Relaxed structures from a DFT study of the fcc Ir(111) / 3 atomic planes of Ta-terminated rock-salt TaN(111) / fcc Ir(111) junction

They can include metastable forms and reference structures, such as a clean host or a free molecule. Learned potentials proposed many of the starting structures, and made any amorphous part.

The stack (Ir40N3Ta6), relaxed in r2SCAN under constraints:
49
Lattice="5.4199 0 0 -2.71 4.6938 0 0 0 38" pbc="T T F"
Ir 0 1.565 6.5
Ir 2.71 1.565 6.5
Ir -1.355 3.912 6.5
Ir 1.355 3.912 6.5
Ir 1.355 0.782 8.724
Ir 4.065 0.782 8.724
Ir 0 3.129 8.724
Ir 2.71 3.129 8.724
Ir 0.001 0 10.927
Ir 2.7 0.001 10.921
Ir -1.349 2.336 10.922
Ir 1.362 2.357 10.923
Ir 0.04 1.567 13.143
Ir 2.71 1.563 13.15
Ir -1.372 3.876 13.141
Ir 1.335 3.944 13.142
Ir 1.405 0.71 15.414
Ir 4.1 0.858 15.412
Ir 2.625 3.118 15.41
Ir 0 3.128 15.502
Ta 0.853 1.612 17.643
Ta -1.746 3.139 17.642
Ta 0.88 4.626 17.643
N 2.705 1.56 18.738
N 2.705 4.691 18.922
N -0.005 3.127 19.075
Ta 1.829 0.058 20.18
Ta 4.444 1.556 20.182
Ta 1.841 3.071 20.181
Ir 2.703 1.557 22.32
Ir 0.076 1.551 22.414
Ir -1.408 3.838 22.411
Ir 1.315 3.981 22.415
Ir 4.077 2.306 24.684
Ir 1.369 2.377 24.683
Ir -0.045 4.691 24.684
Ir 2.705 4.69 24.68
Ir 1.343 0.787 26.903
Ir 4.054 0.768 26.903
Ir -0.007 3.124 26.899
Ir 2.714 3.125 26.904
Ir -0.007 1.56 29.102
Ir 2.703 1.56 29.102
Ir -1.362 3.907 29.102
Ir 1.348 3.907 29.102
Ir 1.348 2.342 31.326
Ir 4.058 2.342 31.326
Ir -0.007 4.689 31.326
Ir 2.703 4.689 31.326

The stack (Ir40N3Ta6), relaxed in r2SCAN under constraints:
49
Lattice="5.4199 0 0 -2.71 4.6938 0 0 0 38" pbc="T T F"
Ir 0 1.565 6.5
Ir 2.71 1.565 6.5
Ir -1.355 3.912 6.5
Ir 1.355 3.912 6.5
Ir 1.355 0.782 8.724
Ir 4.065 0.782 8.724
Ir 0 3.129 8.724
Ir 2.71 3.129 8.724
Ir 0.001 0 10.927
Ir 2.7 0.001 10.921
Ir -1.348 2.336 10.922
Ir 1.362 2.357 10.923
Ir 0.041 1.567 13.143
Ir -1.371 3.876 13.142
Ir 1.335 3.945 13.142
Ir 2.712 1.564 13.15
Ir 1.405 0.712 15.414
Ir 4.1 0.857 15.414
Ir 2.628 3.119 15.409
Ir 0.001 3.129 15.504
Ta 0.851 1.611 17.642
Ta -1.746 3.133 17.643
Ta 0.879 4.624 17.644
N 2.703 1.557 18.741
N 2.704 4.689 18.913
N -0.004 3.127 19.084
Ta 1.82 0.06 20.181
Ta 4.444 1.55 20.182
Ta 1.847 3.073 20.183
Ir 2.698 1.555 22.321
Ir 0.071 1.565 22.415
Ir -1.401 3.827 22.411
Ir 1.294 3.972 22.411
Ir 1.363 0.739 24.683
Ir 4.07 0.807 24.683
Ir -0.013 3.12 24.674
Ir 2.658 3.117 24.682
Ir 1.335 2.326 26.902
Ir 4.046 2.347 26.902
Ir -0.002 4.682 26.903
Ir 2.696 4.684 26.897
Ir -0.014 1.553 29.101
Ir 2.696 1.553 29.101
Ir -1.369 3.9 29.101
Ir 1.341 3.9 29.101
Ir 1.341 0.77 31.324
Ir 4.051 0.77 31.324
Ir -0.014 3.117 31.324
Ir 2.696 3.117 31.324

The stack (Ir40N3Ta6), relaxed in r2SCAN under constraints:
49
Lattice="5.4199 0 0 -2.71 4.6938 0 0 0 38" pbc="T T F"
Ir 0 1.565 6.5
Ir 2.71 1.565 6.5
Ir -1.355 3.912 6.5
Ir 1.355 3.912 6.5
Ir 1.355 0.782 8.724
Ir 4.065 0.782 8.724
Ir 0 3.129 8.724
Ir 2.71 3.129 8.724
Ir 2.715 0.008 10.923
Ir -1.355 2.346 10.927
Ir 1.346 2.347 10.922
Ir 2.715 4.683 10.922
Ir -0.018 1.529 13.142
Ir 2.69 1.599 13.143
Ir -1.314 3.914 13.143
Ir 1.355 3.91 13.145
Ir 3.982 0.772 15.411
Ir 0.05 3.059 15.416
Ir 2.745 3.202 15.411
Ir 1.355 0.781 15.504
Ta -0.389 0.772 17.647
Ta 2.218 2.291 17.644
Ta -0.479 3.974 17.646
N 4.063 2.345 18.75
N 1.351 3.911 18.914
N 1.35 0.783 19.079
Ta 3.195 0.837 20.185
Ta 0.381 2.356 20.182
Ta 3.182 3.848 20.183
Ir 4.058 2.348 22.324
Ir 5.363 0.07 22.413
Ir 1.431 2.356 22.418
Ir -0.042 4.62 22.418
Ir 2.723 1.53 24.686
Ir 0.011 1.6 24.687
Ir -1.403 3.908 24.686
Ir 1.348 3.912 24.684
Ir 1.348 0.782 26.902
Ir 4.067 0.781 26.907
Ir -0.012 3.139 26.907
Ir 2.698 3.12 26.906
Ir 1.348 2.345 29.105
Ir 4.058 2.345 29.105
Ir -0.007 4.692 29.105
Ir 2.703 4.692 29.105
Ir -0.007 1.563 31.329
Ir 2.703 1.563 31.329
Ir -1.362 3.91 31.329
Ir 1.348 3.91 31.329

The stack (Ir40N3Ta6), relaxed in r2SCAN under constraints:
49
Lattice="5.4199 0 0 -2.71 4.6938 0 0 0 38" pbc="T T F"
Ir 2.456 0.418 6.5
Ir 5.166 0.418 6.5
Ir 1.101 2.765 6.5
Ir 3.811 2.765 6.5
Ir -0.254 1.982 8.724
Ir 2.456 1.982 8.724
Ir -1.609 4.329 8.724
Ir 1.101 4.329 8.724
Ir 1.104 1.2 10.916
Ir 3.823 1.199 10.919
Ir 2.455 3.537 10.918
Ir -0.257 3.553 10.918
Ir 5.201 0.378 13.141
Ir 2.475 0.465 13.14
Ir 1.055 2.755 13.141
Ir 3.815 2.764 13.151
Ir 3.893 1.207 15.428
Ir 2.424 3.475 15.427
Ir -0.297 3.615 15.424
Ir 1.103 1.202 15.526
Ta 2.844 1.193 17.649
Ta 0.237 2.721 17.647
Ta -2.496 4.397 17.647
N 3.807 2.772 18.751
N 1.099 4.335 18.92
N 1.1 1.204 19.089
Ta 4.671 1.255 20.193
Ta 2.064 2.783 20.191
Ta -0.726 4.273 20.193
Ir 3.805 2.774 22.314
Ir 5.206 0.361 22.416
Ir 2.484 0.501 22.412
Ir 1.015 2.769 22.412
Ir 1.094 1.213 24.689
Ir 3.853 1.222 24.699
Ir 2.433 3.512 24.7
Ir -0.293 3.599 24.698
Ir 2.453 0.441 26.922
Ir 5.166 0.425 26.921
Ir 1.086 2.779 26.921
Ir 3.805 2.778 26.923
Ir -0.258 1.996 29.116
Ir 2.452 1.996 29.116
Ir -1.613 4.343 29.116
Ir 1.097 4.343 29.116
Ir 1.097 1.214 31.339
Ir 3.807 1.214 31.339
Ir -0.258 3.561 31.339
Ir 2.452 3.561 31.339

One of the parted halves (Ir20N3Ta6), relaxed in r2SCAN with the first 8 atoms held:
29
Lattice="5.4199 0 0 -2.71 4.6938 0 0 0 38" pbc="T T F"
Ir 0 1.565 6.5
Ir 2.71 1.565 6.5
Ir -1.355 3.912 6.5
Ir 1.355 3.912 6.5
Ir 1.355 0.782 8.724
Ir 4.065 0.782 8.724
Ir 0 3.129 8.724
Ir 2.71 3.129 8.724
Ir 2.701 0.001 10.924
Ir -1.349 2.336 10.924
Ir 1.362 2.355 10.925
Ir -2.709 4.693 10.926
Ir 0.043 1.565 13.143
Ir -1.373 3.876 13.142
Ir 1.336 3.946 13.143
Ir 2.711 1.564 13.151
Ir 1.408 0.708 15.41
Ir 4.104 0.863 15.41
Ir 2.624 3.118 15.413
Ir 0.004 3.129 15.476
Ta 0.874 1.622 17.655
Ta -1.731 3.131 17.657
Ta 0.881 4.627 17.653
N 2.716 1.562 18.806
N -2.702 4.689 18.821
N 0.009 3.124 19.017
Ta 1.804 0.017 20.09
Ta 4.509 1.535 20.089
Ta 1.839 3.119 20.095

One of the parted halves (Ir20), relaxed in r2SCAN with the first 8 atoms held:
20
Lattice="5.4199 0 0 -2.71 4.6938 0 0 0 38" pbc="T T F"
Ir -0.014 1.553 29.101
Ir 2.696 1.553 29.101
Ir -1.369 3.9 29.101
Ir 1.341 3.9 29.101
Ir 1.341 0.77 31.324
Ir 4.051 0.77 31.324
Ir -0.014 3.117 31.324
Ir 2.696 3.117 31.324
Ir -0.009 1.564 22.489
Ir 2.701 1.563 22.49
Ir -1.363 3.91 22.489
Ir 1.346 3.911 22.489
Ir 1.343 0.778 24.666
Ir 4.052 0.777 24.666
Ir -0.013 3.125 24.665
Ir 2.697 3.125 24.666
Ir 1.342 2.339 26.887
Ir 4.052 2.339 26.888
Ir -0.013 4.686 26.888
Ir 2.697 4.686 26.888
